Relaxed structures: Zn0.4375Cd0.5625Se/Zn0.0625Mg0.9375S0.75Se0.25 on InP(001)

Each layer is strained to the substrate's lattice, and an alloy is one quasirandom cell.

Bulk Zn0.0625Mg0.9375S0.75Se0.25, strained in its (001) plane (15 Mg, 12 S, 4 Se and 1 Zn atoms), relaxed in r2SCAN+rVV10:
32
Lattice="8.3226 0 0 0 8.3226 0 0 0 10.8377" pbc="T T T"
Mg 4.168 0.009 0.703
Zn 8.299 0.064 0.743
Mg 8.257 4.093 0.704
Mg 4.234 4.159 0.651
S 2.021 0.019 1.998
S 6.288 0.012 2.008
Se 2.096 4.151 2.05
S 6.233 4.151 2.061
Mg 6.257 6.252 3.339
Mg 2.071 2.016 3.446
Mg 6.25 2.067 3.354
Mg 2.066 6.313 3.413
S 4.194 2.067 4.695
S 8.288 2.07 4.73
S 4.192 6.258 4.688
S 8.294 6.255 4.722
Mg 4.234 0.005 6.017
Mg 4.222 4.157 6.012
Mg 8.263 4.164 6.033
Mg 8.251 8.322 6.064
Se 2.098 0.015 7.425
S 6.225 0.005 7.435
Se 2.086 4.147 7.448
S 6.236 4.148 7.442
Mg 6.243 2.063 8.793
Mg 6.188 6.247 8.752
Mg 2.079 2.067 8.946
Mg 2.141 6.254 8.889
S 8.281 2.009 10.22
S 4.205 2.07 10.189
S 4.204 6.257 10.202
Se 8.286 6.31 10.231

A superlattice of the two layers (14 Cd, 22 Mg, 19 S, 29 Se and 12 Zn atoms), relaxed in r2SCAN:
96
Lattice="8.3226 0 0 0 8.3226 0 0 0 34.0939" pbc="T T T"
Zn 0.02 0.021 0.635
Cd 4.146 0.007 0.645
Zn 0.026 4.14 0.639
Cd 4.123 4.155 0.626
Se 1.97 0.091 2.13
Se 6.351 4.169 2.059
Se 6.356 8.32 2.053
Se 1.959 4.06 2.161
Zn 2.009 2.054 3.611
Cd 2.023 6.252 3.649
Cd 6.29 2.075 3.661
Cd 6.309 6.253 3.667
Se 4.023 2.078 5.027
Se 0.123 1.963 5.19
Se 4.16 6.237 5.185
Se 0.009 6.354 5.346
Zn 0.036 0.043 6.744
Cd 4.107 0.05 6.735
Cd 0.036 4.111 6.716
Cd 4.096 4.105 6.731
Se 6.351 0.123 8.159
Se 1.953 0.003 8.291
Se 6.242 4.044 8.261
Se 2.05 4.161 8.395
Zn 2.019 2.057 9.683
Zn 6.314 2.056 9.676
Zn 2.005 6.267 9.692
Cd 6.309 6.272 9.681
Se 4.163 2.055 10.905
Se 4.04 6.25 11.034
Se 0.006 2.077 11.137
Se 0.117 6.241 11.265
Zn 0.039 0.038 12.563
Cd 4.101 0.04 12.583
Zn 0.032 4.118 12.576
Cd 4.104 4.105 12.562
Se 6.348 0.003 13.942
Se 6.342 4.157 13.972
Se 1.955 0.117 14.107
Se 1.956 4.025 14.119
Zn 2.014 2.058 15.614
Cd 6.28 2.059 15.578
Cd 2.027 6.241 15.573
Cd 6.306 6.263 15.564
Se 4.052 2.065 17.01
Se 4.172 6.257 17.106
Se 0.084 2.013 17.15
Se 8.321 6.308 17.251
Mg 4.2 4.137 18.511
Zn 0.021 0.025 18.623
Mg 4.136 0.024 18.566
Mg 8.288 4.137 18.579
S 6.288 0.025 19.837
S 2.034 0.008 19.915
S 6.229 4.143 19.893
Se 2.099 4.158 19.966
Mg 6.262 2.068 21.215
Mg 6.258 6.26 21.178
Mg 2.065 2.011 21.339
Mg 2.069 6.316 21.327
S 4.207 2.065 22.559
S 8.281 2.073 22.609
S 4.213 6.261 22.561
S 8.274 6.253 22.592
Mg 4.244 0.009 23.892
Mg 4.232 4.156 23.878
Mg 8.256 4.167 23.92
Mg 8.248 8.32 23.932
Se 2.103 0.015 25.284
S 6.228 0.013 25.305
Se 2.096 4.147 25.31
S 6.231 4.149 25.321
Mg 6.18 6.26 26.616
Mg 6.238 2.061 26.671
Mg 2.092 2.066 26.811
Mg 2.154 6.256 26.751
S 8.284 2.014 28.066
S 4.211 2.07 28.075
S 4.211 6.26 28.08
Se 8.286 6.315 28.064
Mg 4.195 0.007 29.433
Zn 8.298 0.064 29.421
Mg 8.246 4.103 29.37
Mg 4.254 4.163 29.379
S 2.01 0.015 30.667
S 6.325 0.009 30.737
Se 2.072 4.159 30.715
S 6.267 4.163 30.784
Mg 2.032 2.014 32.085
Mg 6.303 2.074 32.075
Mg 2.021 6.319 32.075
Mg 6.324 6.258 32.091
S 4.165 2.067 33.263
S 4.157 6.258 33.271
S 0.008 2.075 33.488
S 0.029 6.251 33.523
